Relaxed structures from a DFT study of interstitial B in Ge4Se3S (P-1)

They can include metastable forms and reference structures, such as a clean host or a free molecule. Learned potentials proposed many of the starting structures, and made any amorphous part.

A periodic cell (BGe32S8Se24, charge +3), relaxed in r2SCAN+rVV10:
65
Lattice="-11.7588 0.0165 -0.0215 3.5389 -2.9523 -10.8487 -3.7098 -11.5476 0.0072" pbc="T T T"
Ge -11.772 -13.396 -9.753
Ge -6.026 -13.414 -9.564
Se -2.544 -13.826 -9.484
Ge -3.488 -10.656 -9.528
Ge -7.027 -7.68 -9.514
Ge -0.898 -7.722 -9.492
Ge 1.421 -4.831 -9.471
Ge -9.315 -10.448 -9.436
Ge -4.476 -4.695 -9.435
Se -0.075 -10.908 -9.285
Se -6.984 -5.138 -9.345
Se -6.009 -10.9 -9.21
Se -3.474 -8.113 -9.194
Se -1.073 -5.203 -9.208
Se -8.444 -13.765 -9.024
Se -9.474 -7.954 -9.006
Se -7.742 -2.332 -7.151
Ge -2.994 -13.391 -7.142
S -2.967 -11.088 -7.111
S -4.052 -5.129 -7.063
S -8.897 -10.79 -6.987
Se -6.544 -7.926 -7.011
S -9.787 -4.852 -7.041
Se -1.669 -2.274 -7.049
Se -0.757 -8.133 -6.94
Ge -7.298 -4.9 -6.886
Ge -12.32 -10.67 -6.82
Ge -6.497 -10.48 -6.701
Ge -1.651 -4.839 -6.737
Ge -4.07 -7.496 -6.589
Ge -8.914 -13.085 -6.304
B -9.543 -3.085 -6.279
Ge -10.17 -7.676 -6.147
S -9.32 -3.224 -4.408
Ge -12.882 -12.319 -4.172
Ge -3.091 -1.255 -4.177
Ge -4.326 -9.751 -4.141
Ge -10.15 -9.69 -4.136
Ge -2.05 -6.967 -4.086
Ge -7.865 -6.879 -4.111
Ge -5.443 -3.993 -4.098
Ge 0.07 -3.899 -4.142
Se -4.299 -12.325 -3.902
Se -10.277 -12.206 -3.926
Se -5.349 -6.525 -3.87
Se -11.295 -6.438 -3.887
S -7.809 -9.312 -3.83
S -3.053 -3.635 -3.775
S -1.955 -9.377 -3.74
Se -4.876 -9.386 -1.669
Se -10.744 -9.345 -1.695
Se -11.765 -3.589 -1.668
Se -9.431 -0.743 -1.685
Se -3.569 -0.707 -1.745
Se -8.307 -6.516 -1.602
Se -2.431 -6.485 -1.596
Se -5.879 -3.61 -1.593
Ge -7.412 -9.702 -1.453
Ge -13.254 -9.74 -1.389
Ge -2.548 -3.956 -1.356
Ge -6.039 -1.094 -1.365
Ge -0.19 -1.079 -1.387
Ge -4.928 -6.859 -1.333
Ge -10.808 -6.831 -1.327
Ge -8.153 -4.197 -0.57

A periodic cell (BGe32S8Se24, charge +1), relaxed in r2SCAN+rVV10:
65
Lattice="-11.7588 0.0165 -0.0215 3.5389 -2.9523 -10.8487 -3.7098 -11.5476 0.0072" pbc="T T T"
Ge -10.895 -14.125 -10.267
Ge -5.948 -13.318 -9.668
Ge -7.016 -7.695 -9.627
Ge -1.047 -7.63 -9.572
Ge -3.448 -10.538 -9.467
Ge -9.318 -10.706 -9.36
Ge -4.455 -4.828 -9.378
Ge 1.494 -4.789 -9.389
Se -6.004 -10.819 -9.251
Se -9.484 -8.138 -9.25
Se -3.56 -8.001 -9.251
Se -7.006 -5.053 -9.155
Se -1.058 -5.084 -9.247
Se -8.458 -13.829 -9.102
Se -2.241 -13.752 -9.089
Se -0.11 -11.161 -9.045
B -12.041 -13.174 -8.788
S -3.068 -10.857 -7.063
Se -6.527 -7.953 -7.107
Se -0.658 -7.964 -7.052
Se -1.8 -2.172 -7.129
S -8.864 -10.888 -6.991
S -9.928 -5.18 -7.047
S -4.005 -5.149 -7.048
Se -7.673 -2.204 -6.92
Ge -1.626 -4.708 -6.758
Ge -6.461 -10.489 -6.723
Ge -9.891 -7.602 -6.741
Ge -3.994 -7.572 -6.749
Ge -3.039 -13.255 -6.627
Ge -0.71 -10.468 -6.599
Ge -7.585 -4.751 -6.602
Ge -8.849 -13.269 -6.502
Ge -8.904 -1.22 -4.395
Ge -10.187 -9.736 -4.163
Ge -4.408 -9.72 -4.161
Ge -2.035 -6.933 -4.162
Ge -11.291 -4.01 -4.202
Ge -7.895 -6.943 -4.149
Ge -5.424 -3.981 -4.118
Ge -3.138 -1.191 -4.138
Se -10.12 -12.282 -3.895
Se -4.338 -12.284 -3.936
S -2.001 -9.355 -3.883
Se -11.262 -6.546 -3.887
S -8.898 -3.648 -3.895
S -7.806 -9.362 -3.819
Se -5.383 -6.516 -3.843
S -3.044 -3.599 -3.81
Se -9.332 -0.764 -1.946
Se -10.751 -9.384 -1.658
Se -8.352 -6.448 -1.665
Se -11.801 -3.622 -1.692
Se -3.505 -0.698 -1.65
Ge -13.256 -9.808 -1.568
Se -4.86 -9.395 -1.649
Se -2.455 -6.514 -1.648
Se -5.949 -3.597 -1.642
Ge -8.491 -3.905 -1.494
Ge -0.042 -1.102 -1.475
Ge -7.37 -9.709 -1.443
Ge -10.855 -6.834 -1.38
Ge -2.568 -3.971 -1.434
Ge -6.014 -1.077 -1.355
Ge -4.95 -6.874 -1.342

A periodic cell (BGe32S8Se24, charge -1), relaxed in r2SCAN+rVV10:
65
Lattice="-11.7588 0.0165 -0.0215 3.5389 -2.9523 -10.8487 -3.7098 -11.5476 0.0072" pbc="T T T"
Ge -11.684 -13.494 -9.553
Ge -5.879 -13.401 -9.543
Ge -6.917 -7.665 -9.486
Ge -1.03 -7.68 -9.479
Ge -9.238 -10.617 -9.408
Ge 1.399 -4.92 -9.4
Ge -4.53 -4.703 -9.421
Se 0.006 -10.985 -9.262
Se -2.421 -13.943 -9.247
Se -8.396 -13.709 -9.249
Se -5.91 -10.893 -9.201
Se -9.413 -8.058 -9.235
Se -3.527 -8.031 -9.225
Se -1.135 -5.167 -9.177
Se -7.044 -5.13 -9.2
Ge -3.371 -10.585 -9.118
B -2.563 -11.239 -7.146
S -8.996 -10.878 -7.055
S -4.117 -4.929 -7.078
Se -1.665 -2.174 -7.054
Se -0.611 -8.104 -6.998
Se -6.472 -7.997 -6.99
S -9.942 -5.213 -7.05
Se -7.623 -2.248 -7.025
Ge -2.829 -13.337 -6.841
Ge -12.289 -10.659 -6.841
Ge -8.826 -13.269 -6.724
Ge -6.462 -10.586 -6.688
Ge -9.865 -7.642 -6.738
Ge -3.919 -7.482 -6.74
Ge -7.566 -4.794 -6.7
Ge -1.739 -4.684 -6.703
S -3.822 -10.148 -6.54
Ge -10.235 -9.783 -4.204
Ge -11.292 -3.99 -4.217
Ge -8.96 -1.208 -4.224
Ge -7.896 -6.964 -4.124
Ge -2.014 -6.992 -4.107
Ge -5.44 -3.979 -4.129
Ge -3.089 -1.165 -4.14
Ge -4.317 -9.774 -3.966
Se -10.152 -12.318 -3.856
Se -11.256 -6.544 -3.851
Se -4.268 -12.301 -3.773
S -7.831 -9.378 -3.796
Se -5.384 -6.518 -3.783
S -8.906 -3.624 -3.835
S -3.048 -3.593 -3.809
S -1.949 -9.402 -3.709
Se -10.73 -9.398 -1.652
Se -11.819 -3.627 -1.681
Se -9.386 -0.731 -1.667
Se -8.333 -6.488 -1.619
Se -2.464 -6.462 -1.602
Se -5.96 -3.603 -1.635
Se -3.54 -0.685 -1.634
Se -4.9 -9.368 -1.509
Ge -13.225 -9.755 -1.362
Ge -7.439 -9.702 -1.422
Ge -8.489 -3.949 -1.447
Ge -2.581 -3.929 -1.424
Ge -10.838 -6.873 -1.339
Ge -4.959 -6.823 -1.27
Ge -6.038 -1.072 -1.344
Ge -0.113 -1.138 -1.29

A periodic cell (BGe32S8Se24, charge -1, atomic moments summing to 1.2 μB), relaxed in r2SCAN+rVV10:
65
Lattice="-11.7588 0.0165 -0.0215 3.5389 -2.9523 -10.8487 -3.7098 -11.5476 0.0072" pbc="T T T"
Ge -11.716 -13.478 -9.582
Ge -5.862 -13.416 -9.52
Ge -6.907 -7.652 -9.5
Ge -1.016 -7.685 -9.49
Ge -3.292 -10.663 -9.383
Ge -9.218 -10.618 -9.41
Ge 1.406 -4.915 -9.392
Ge -4.501 -4.728 -9.426
Se 0.02 -10.958 -9.262
Se -3.503 -8.102 -9.266
Se -2.441 -13.94 -9.224
Se -8.376 -13.74 -9.225
Se -5.858 -10.901 -9.23
Se -9.402 -8.066 -9.23
Se -1.123 -5.167 -9.185
Se -7.021 -5.124 -9.197
B -2.689 -11.153 -7.339
S -8.919 -10.904 -7.06
S -4.072 -5.01 -7.084
Se -0.618 -8.09 -6.999
Se -6.469 -7.991 -7
S -9.927 -5.214 -7.04
Se -7.619 -2.226 -7.031
Se -1.673 -2.18 -7.029
Ge -0.617 -10.663 -6.853
Ge -2.837 -13.268 -6.817
Ge -6.386 -10.554 -6.753
Ge -3.916 -7.599 -6.805
Ge -8.818 -13.295 -6.712
Ge -9.857 -7.641 -6.727
Ge -7.551 -4.77 -6.7
Ge -1.71 -4.708 -6.71
S -3.814 -10.162 -6.417
Ge -10.199 -9.761 -4.153
Ge -11.3 -3.985 -4.202
Ge -8.981 -1.179 -4.19
Ge -7.868 -6.979 -4.148
Ge -2.05 -6.97 -4.096
Ge -5.432 -4.008 -4.126
Ge -3.109 -1.161 -4.119
Ge -4.402 -9.733 -3.909
Se -11.275 -6.537 -3.858
Se -10.164 -12.303 -3.847
Se -4.297 -12.289 -3.765
S -7.821 -9.374 -3.752
Se -5.368 -6.547 -3.773
S -8.918 -3.597 -3.828
S -3.052 -3.59 -3.794
S -1.997 -9.372 -3.697
Se -8.343 -6.474 -1.667
Se -11.829 -3.616 -1.679
Se -9.421 -0.707 -1.655
Se -10.747 -9.38 -1.645
Se -2.459 -6.466 -1.595
Se -5.964 -3.604 -1.641
Se -3.551 -0.703 -1.613
Ge -13.256 -9.725 -1.374
Se -4.885 -9.389 -1.38
Ge -10.841 -6.854 -1.352
Ge -8.488 -3.943 -1.446
Ge -2.588 -3.937 -1.415
Ge -7.412 -9.71 -1.337
Ge -6.05 -1.076 -1.338
Ge -0.151 -1.122 -1.296
Ge -4.968 -6.848 -1.228

A periodic cell (BGe32S8Se24, charge -3), relaxed in r2SCAN+rVV10:
65
Lattice="-11.7588 0.0165 -0.0215 3.5389 -2.9523 -10.8487 -3.7098 -11.5476 0.0072" pbc="T T T"
Ge -6.951 -7.624 -9.724
Ge -11.779 -13.407 -9.585
Ge -4.541 -4.82 -9.593
Ge -5.861 -13.434 -9.544
Ge -9.325 -10.559 -9.469
Ge -1.087 -7.649 -9.515
Se -7.048 -5.11 -9.515
Ge 1.329 -4.773 -9.486
Ge -3.411 -10.555 -9.411
Se -8.359 -13.792 -9.279
Se -9.482 -8.033 -9.295
Se -5.935 -10.897 -9.244
Se -0.08 -10.915 -9.193
Se -3.578 -8.033 -9.183
Se -1.177 -5.129 -9.192
Se -2.489 -13.806 -9.139
S -9.923 -5.161 -7.173
S -8.854 -10.915 -7.088
Se -6.557 -7.947 -7.118
S -4.101 -5.126 -7.118
Se -7.593 -2.229 -7.119
S -2.977 -10.908 -7.021
Se -0.646 -7.981 -7.009
Se -1.759 -2.19 -7.025
Ge -7.512 -4.796 -6.928
Ge -8.781 -13.356 -6.763
Ge -9.87 -7.566 -6.788
Ge -12.36 -10.52 -6.665
Ge -6.482 -10.473 -6.748
Ge -4.071 -7.493 -6.682
Ge -1.718 -4.713 -6.649
Ge -2.942 -13.317 -6.528
S -8.109 -4.328 -4.479
Ge -10.12 -9.831 -4.181
Ge -4.379 -9.698 -4.169
Ge -5.621 -3.924 -4.171
Ge -2.046 -6.826 -4.132
Ge -8.035 -6.732 -4.122
Ge -9.097 -1.319 -4.06
Ge -3.134 -1.224 -4.147
Ge -11.244 -3.794 -4.011
Se -4.324 -12.233 -3.87
Se -5.437 -6.496 -3.888
Se -11.296 -6.396 -3.863
Se -10.255 -12.348 -3.85
S -7.783 -9.629 -3.847
S -1.992 -9.259 -3.842
S -2.931 -3.586 -3.832
B -9.231 -3.358 -3.401
Se -4.89 -9.357 -1.674
Se -10.752 -9.339 -1.707
Se -6.087 -3.603 -1.677
Se -9.501 -0.519 -1.669
Se -8.399 -6.357 -1.642
Se -2.518 -6.429 -1.636
Se -11.976 -3.498 -1.599
Se -3.517 -0.797 -1.608
Ge -7.425 -9.792 -1.534
Ge -13.295 -9.566 -1.504
Ge -2.734 -3.85 -1.505
Ge -10.852 -6.821 -1.404
Ge -5.013 -6.817 -1.4
Ge -8.684 -3.762 -1.409
Ge -6.047 -1.114 -1.375
Ge -0.222 -0.989 -1.312

A periodic cell (BGe32S8Se24, charge -2, atomic moments summing to 0.6 μB), relaxed in r2SCAN+rVV10:
65
Lattice="-11.7588 0.0165 -0.0215 3.5389 -2.9523 -10.8487 -3.7098 -11.5476 0.0072" pbc="T T T"
Ge -6.958 -7.643 -9.67
Ge -11.778 -13.4 -9.583
Ge -5.857 -13.435 -9.545
Ge -9.327 -10.559 -9.464
Ge -1.075 -7.647 -9.52
Se -7.035 -5.115 -9.466
Ge -4.514 -4.785 -9.528
Ge 1.335 -4.771 -9.491
Ge -3.425 -10.56 -9.417
Se -8.358 -13.791 -9.262
Se -9.463 -8.031 -9.286
Se -2.497 -13.797 -9.173
Se -5.948 -10.909 -9.242
Se -0.086 -10.903 -9.2
Se -3.572 -8.026 -9.21
Se -1.167 -5.127 -9.209
S -9.937 -5.142 -7.167
S -8.855 -10.911 -7.083
Se -6.552 -7.957 -7.114
S -4.095 -5.126 -7.118
Se -7.608 -2.211 -7.111
S -2.979 -10.912 -7.037
Se -0.647 -7.983 -7.012
Se -1.751 -2.196 -7.027
Ge -7.54 -4.762 -6.925
Ge -9.878 -7.546 -6.77
Ge -8.795 -13.343 -6.743
Ge -12.354 -10.517 -6.684
Ge -6.476 -10.486 -6.747
Ge -4.054 -7.512 -6.715
Ge -1.703 -4.726 -6.679
Ge -2.939 -13.326 -6.593
S -8.102 -4.337 -4.463
Ge -10.143 -9.815 -4.176
Ge -4.363 -9.709 -4.167
Ge -5.577 -3.913 -4.168
Ge -8.032 -6.81 -4.125
Ge -2.061 -6.841 -4.137
Ge -3.102 -1.223 -4.149
Ge -11.297 -3.825 -4.008
Ge -9.077 -1.267 -4.024
Se -5.457 -6.487 -3.888
Se -11.314 -6.403 -3.858
Se -10.251 -12.335 -3.846
Se -4.297 -12.244 -3.848
S -7.8 -9.588 -3.836
S -1.985 -9.272 -3.833
S -2.926 -3.59 -3.824
B -9.273 -3.336 -3.518
Se -4.892 -9.351 -1.68
Se -10.764 -9.334 -1.704
Se -6.075 -3.587 -1.669
Se -8.414 -6.379 -1.643
Se -2.527 -6.436 -1.645
Se -11.964 -3.508 -1.593
Se -3.524 -0.791 -1.621
Se -9.495 -0.533 -1.639
Ge -7.419 -9.788 -1.519
Ge -13.301 -9.567 -1.494
Ge -2.725 -3.861 -1.49
Ge -8.658 -3.801 -1.506
Ge -10.878 -6.823 -1.388
Ge -5.019 -6.819 -1.396
Ge -6.044 -1.09 -1.361
Ge -0.227 -0.996 -1.303

A periodic cell (BGe32S8Se24, atomic moments summing to 0.6 μB), relaxed in r2SCAN+rVV10:
65
Lattice="-11.7588 0.0165 -0.0215 3.5389 -2.9523 -10.8487 -3.7098 -11.5476 0.0072" pbc="T T T"
Ge -11.701 -13.486 -9.564
Ge -5.863 -13.422 -9.533
Ge -1.009 -7.678 -9.492
Ge -6.918 -7.649 -9.493
Ge -9.25 -10.598 -9.436
Ge 1.41 -4.912 -9.409
Ge -4.52 -4.722 -9.444
Se -0.004 -10.963 -9.261
Se -3.526 -8.02 -9.257
Se -2.437 -13.926 -9.246
Se -8.373 -13.735 -9.226
Se -5.922 -10.894 -9.225
Ge -3.407 -10.55 -9.174
Se -9.415 -8.056 -9.228
Se -1.118 -5.166 -9.187
Se -7.03 -5.123 -9.19
B -2.585 -11.236 -7.149
S -8.943 -10.89 -7.069
S -4.074 -4.997 -7.086
Se -0.625 -8.094 -6.993
Se -6.47 -7.99 -6.99
S -9.937 -5.196 -7.05
Se -7.631 -2.222 -7.03
Se -1.662 -2.186 -7.037
Ge -12.283 -10.635 -6.859
Ge -2.826 -13.365 -6.832
Ge -3.929 -7.473 -6.78
Ge -8.831 -13.291 -6.709
Ge -6.487 -10.564 -6.727
Ge -9.865 -7.619 -6.727
Ge -7.563 -4.773 -6.69
Ge -1.689 -4.707 -6.707
S -3.808 -10.165 -6.54
Ge -10.217 -9.768 -4.16
Ge -11.29 -4 -4.199
Ge -8.97 -1.205 -4.161
Ge -7.893 -6.961 -4.119
Ge -2.032 -6.993 -4.098
Ge -5.437 -3.987 -4.129
Ge -3.093 -1.168 -4.126
Se -10.159 -12.31 -3.855
Ge -4.34 -9.774 -3.942
Se -11.267 -6.548 -3.851
Se -4.275 -12.301 -3.771
S -7.829 -9.376 -3.787
Se -5.381 -6.528 -3.792
S -8.904 -3.624 -3.824
S -3.048 -3.591 -3.808
S -1.965 -9.402 -3.709
Se -11.82 -3.636 -1.682
Se -10.735 -9.4 -1.641
Se -8.338 -6.488 -1.623
Se -2.466 -6.467 -1.6
Se -5.957 -3.606 -1.642
Se -9.39 -0.731 -1.635
Se -3.542 -0.694 -1.627
Se -4.902 -9.377 -1.498
Ge -13.233 -9.75 -1.367
Ge -7.441 -9.714 -1.41
Ge -8.482 -3.95 -1.441
Ge -2.584 -3.932 -1.43
Ge -10.841 -6.872 -1.343
Ge -4.963 -6.826 -1.284
Ge -6.041 -1.08 -1.345
Ge -0.124 -1.144 -1.293

A periodic cell (BGe32S8Se24, charge +2, atomic moments summing to 0.7 μB), relaxed in r2SCAN+rVV10:
65
Lattice="-11.7588 0.0165 -0.0215 3.5389 -2.9523 -10.8487 -3.7098 -11.5476 0.0072" pbc="T T T"
Ge -10.83 -14.181 -10.235
Ge -5.942 -13.291 -9.707
Ge -7.007 -7.745 -9.635
Ge -1.052 -7.623 -9.583
Ge -3.469 -10.516 -9.476
Ge -9.297 -10.713 -9.355
Ge -4.407 -4.853 -9.363
Ge 1.501 -4.821 -9.382
Se -9.477 -8.15 -9.257
Se -3.565 -7.986 -9.255
Se -6.024 -10.798 -9.243
Se -6.971 -5.059 -9.176
Se -1.05 -5.08 -9.246
Se -8.442 -13.845 -9.1
Se -2.238 -13.772 -9.108
Se -0.105 -11.177 -9.091
B -12.064 -13.174 -8.79
Se -1.795 -2.159 -7.163
S -3.061 -10.847 -7.07
Se -0.647 -7.987 -7.066
Se -6.532 -7.927 -7.107
S -8.867 -10.88 -6.985
S -9.914 -5.208 -7.046
S -3.995 -5.135 -7.032
Se -7.659 -2.209 -6.956
Ge -1.615 -4.693 -6.757
Ge -6.465 -10.461 -6.705
Ge -9.882 -7.633 -6.741
Ge -3.992 -7.562 -6.747
Ge -3.047 -13.233 -6.64
Ge -0.7 -10.48 -6.631
Ge -7.573 -4.777 -6.636
Ge -8.829 -13.247 -6.492
Ge -8.887 -1.262 -4.376
Ge -10.219 -9.753 -4.177
Ge -11.283 -3.992 -4.206
Ge -4.435 -9.686 -4.138
Ge -7.907 -6.947 -4.141
Ge -2.051 -6.904 -4.135
Ge -5.416 -3.989 -4.133
Ge -3.145 -1.194 -4.119
Se -10.114 -12.299 -3.896
Se -4.339 -12.264 -3.913
S -2.021 -9.337 -3.852
Se -11.278 -6.519 -3.875
S -8.88 -3.659 -3.892
S -7.848 -9.371 -3.815
Se -5.386 -6.52 -3.847
S -3.036 -3.601 -3.806
Se -9.341 -0.757 -1.917
Se -8.359 -6.474 -1.655
Se -11.81 -3.574 -1.687
Ge -13.274 -9.799 -1.583
Se -10.798 -9.375 -1.648
Se -4.886 -9.381 -1.63
Se -2.462 -6.491 -1.632
Se -5.934 -3.618 -1.65
Se -3.499 -0.7 -1.637
Ge -8.47 -3.93 -1.487
Ge -0.055 -1.095 -1.495
Ge -7.39 -9.71 -1.444
Ge -10.868 -6.822 -1.375
Ge -2.588 -3.949 -1.425
Ge -6 -1.102 -1.352
Ge -4.966 -6.855 -1.341

A periodic cell (BGe32S8Se24, charge +3), relaxed in r2SCAN+rVV10:
65
Lattice="-11.7588 0.0165 -0.0215 3.5389 -2.9523 -10.8487 -3.7098 -11.5476 0.0072" pbc="T T T"
Ge -3.878 -10.478 -10.481
Ge -1.224 -7.348 -10.442
Ge -5.872 -13.443 -9.544
Ge -11.849 -13.244 -9.507
Ge -6.988 -7.554 -9.525
Ge 1.318 -4.761 -9.472
Ge -9.421 -10.492 -9.404
Se -6.123 -10.905 -9.329
Se -0.37 -10.654 -9.337
Se -9.489 -7.988 -9.296
Se -1.208 -5.085 -9.279
Ge -4.567 -4.83 -9.338
Se -8.362 -13.846 -9.233
Se -2.528 -13.748 -9.247
Se -7.105 -5.04 -9.214
Se -3.169 -8.423 -9.093
B -1.757 -9.61 -8.108
S -8.901 -10.885 -7.057
S -10.031 -5.134 -7.102
Se -6.585 -7.944 -7
Se -1.674 -2.203 -7.043
Se -7.668 -2.061 -7.023
S -2.694 -10.746 -6.884
Se -0.725 -8.206 -6.905
S -4.102 -5.059 -6.939
Ge -2.839 -13.337 -6.762
Ge -6.472 -10.496 -6.784
Ge -9.892 -7.583 -6.805
Ge -7.664 -4.64 -6.759
Ge -8.836 -13.298 -6.746
Ge -1.674 -4.759 -6.733
Ge -4.187 -7.368 -6.166
Ge -12.579 -10.279 -5.454
Ge -7.776 -7.101 -4.447
Ge -5.319 -4.045 -4.359
Ge -11.301 -3.955 -4.175
Ge -3.064 -1.184 -4.204
Ge -10.111 -9.847 -4.122
Ge -4.451 -9.749 -4.094
Ge -2.038 -6.851 -4.072
Ge -8.901 -1.212 -4.084
Se -4.264 -12.269 -3.855
S -7.684 -9.447 -3.89
Se -5.337 -6.557 -3.874
Se -11.278 -6.508 -3.898
S -2.987 -3.621 -3.873
Se -10.109 -12.364 -3.803
S -8.913 -3.644 -3.777
S -2.05 -9.279 -3.636
Se -10.683 -9.377 -1.653
Se -8.401 -6.442 -1.748
Se -11.824 -3.575 -1.669
Se -6.021 -3.574 -1.686
Se -3.497 -0.772 -1.662
Se -4.812 -9.46 -1.603
Se -2.385 -6.487 -1.586
Se -9.373 -0.74 -1.602
Ge -7.336 -9.795 -1.498
Ge -2.564 -3.937 -1.501
Ge -10.914 -6.857 -1.378
Ge -8.558 -3.905 -1.4
Ge -0.144 -1.057 -1.33
Ge -5.999 -1.023 -1.284
Ge -13.128 -9.802 -1.201
Ge -4.79 -7.001 -1.04

A periodic cell (BGe32S8Se24, charge +3), relaxed in r2SCAN+rVV10:
65
Lattice="-11.7588 0.0165 -0.0215 3.5389 -2.9523 -10.8487 -3.7098 -11.5476 0.0072" pbc="T T T"
Ge -0.129 -13.301 -10.653
Ge -3.74 -10.297 -10.129
Ge -5.881 -13.374 -9.463
Ge -1.086 -7.704 -9.482
Ge -7.038 -7.561 -9.538
Ge -9.288 -10.601 -9.368
Ge 1.437 -4.823 -9.358
Ge -4.545 -4.723 -9.433
Se -2.269 -13.701 -9.318
Se -0.149 -11.134 -9.319
Se -3.613 -7.942 -9.257
Se -7.095 -5.003 -9.262
Se -8.417 -13.736 -9.189
Se -6.069 -10.848 -9.225
Se -9.522 -8.027 -9.23
Se -1.099 -5.15 -9.185
B -1.187 -12.425 -8.042
S -2.458 -11.358 -7.108
S -4.095 -5.147 -7.062
S -8.912 -10.838 -6.996
Se -6.597 -7.868 -7.014
S -9.98 -5.112 -7.027
Se -0.651 -7.97 -6.932
Se -1.828 -2.226 -6.949
Se -7.85 -1.982 -6.908
Ge -4.068 -7.534 -6.755
Ge -7.657 -4.59 -6.781
Ge -8.926 -13.227 -6.699
Ge -6.506 -10.411 -6.727
Ge -9.893 -7.554 -6.729
Ge -1.721 -4.765 -6.712
Ge 0.481 -1.821 -5.868
Ge -12.435 -10.247 -5.821
Ge -4.395 -9.746 -4.313
Ge -8.82 -1.331 -4.272
Ge -7.871 -6.982 -4.224
Ge -2.01 -6.835 -4.2
Ge -10.135 -9.805 -4.08
Ge -11.243 -4.087 -4.089
Ge -5.481 -3.921 -4.12
Ge -3.238 -1.163 -4.12
S -1.998 -9.356 -3.917
Se -5.396 -6.498 -3.878
Se -10.073 -12.34 -3.788
Se -4.352 -12.246 -3.844
S -7.754 -9.386 -3.843
Se -11.253 -6.602 -3.804
S -8.857 -3.715 -3.782
S -3.089 -3.543 -3.777
Se -4.902 -9.302 -1.806
Se -2.504 -6.47 -1.66
Se -9.295 -0.797 -1.701
Se -10.673 -9.432 -1.589
Se -8.401 -6.477 -1.602
Se -11.816 -3.679 -1.626
Se -5.94 -3.616 -1.597
Se -3.478 -0.686 -1.592
Ge -13.14 -9.871 -1.496
Ge -7.434 -9.728 -1.454
Ge -4.984 -6.734 -1.395
Ge -8.466 -3.899 -1.372
Ge -2.616 -3.928 -1.409
Ge -10.905 -6.896 -1.263
Ge 0.035 -1.225 -1.267
Ge -5.989 -1.093 -1.231

A periodic cell (BGe32S8Se24, charge +1), relaxed in r2SCAN+rVV10:
65
Lattice="-11.7588 0.0165 -0.0215 3.5389 -2.9523 -10.8487 -3.7098 -11.5476 0.0072" pbc="T T T"
Ge -11.731 -13.447 -9.519
Ge -5.88 -13.412 -9.538
Ge -1.071 -7.65 -9.53
Ge -9.28 -10.573 -9.425
Ge -3.424 -10.569 -9.446
Ge -6.961 -7.558 -9.404
Ge 1.353 -4.812 -9.413
Se -2.487 -13.826 -9.254
Ge -4.606 -4.783 -9.318
Se -8.388 -13.784 -9.228
Se -5.943 -10.88 -9.228
Se -0.046 -10.932 -9.209
Se -9.443 -8.012 -9.243
Se -3.561 -8.034 -9.246
Se -1.179 -5.131 -9.22
Se -7.103 -5.067 -8.955
S -8.851 -10.881 -7.05
S -2.97 -10.935 -7.074
Se -6.469 -8.013 -6.958
Se -0.666 -8.007 -7.025
S -4.003 -5.18 -6.97
S -10.008 -5.127 -7.018
Se -7.629 -2.17 -6.991
Se -1.727 -2.222 -7.034
Ge -2.917 -13.354 -6.77
Ge -8.809 -13.299 -6.719
Ge -6.453 -10.562 -6.72
Ge -12.35 -10.534 -6.748
Ge -9.917 -7.552 -6.735
Ge -3.923 -7.613 -6.721
Ge -1.621 -4.757 -6.722
Ge -7.645 -4.702 -6.516
Ge -7.794 -7.027 -4.274
Ge -5.297 -4.078 -4.272
Ge -11.234 -4.021 -4.292
Ge -8.928 -1.207 -4.27
Ge -10.201 -9.71 -4.16
Ge -4.33 -9.766 -4.126
Ge -2.019 -6.994 -4.139
Ge -3.112 -1.246 -4.113
Se -10.167 -12.251 -3.883
Se -11.248 -6.528 -3.905
S -8.811 -3.648 -3.895
Se -4.32 -12.313 -3.843
S -7.809 -9.413 -3.807
S -1.936 -9.404 -3.759
Se -5.298 -6.591 -3.836
S -2.957 -3.663 -3.73
B -8.147 -4.2 -2.191
Se -8.282 -6.234 -1.824
Se -6.16 -3.678 -1.834
Se -10.696 -9.292 -1.65
Se -11.698 -3.591 -1.737
Se -9.415 -0.763 -1.723
Se -4.864 -9.431 -1.635
Se -2.397 -6.554 -1.614
Se -3.606 -0.754 -1.626
Ge -13.196 -9.674 -1.396
Ge -7.398 -9.75 -1.416
Ge -10.795 -6.728 -1.416
Ge -6.137 -1.111 -1.407
Ge -0.178 -1.067 -1.385
Ge -4.932 -6.902 -1.302
Ge -2.515 -4.047 -1.325
Ge -9.198 -3.29 -0.614
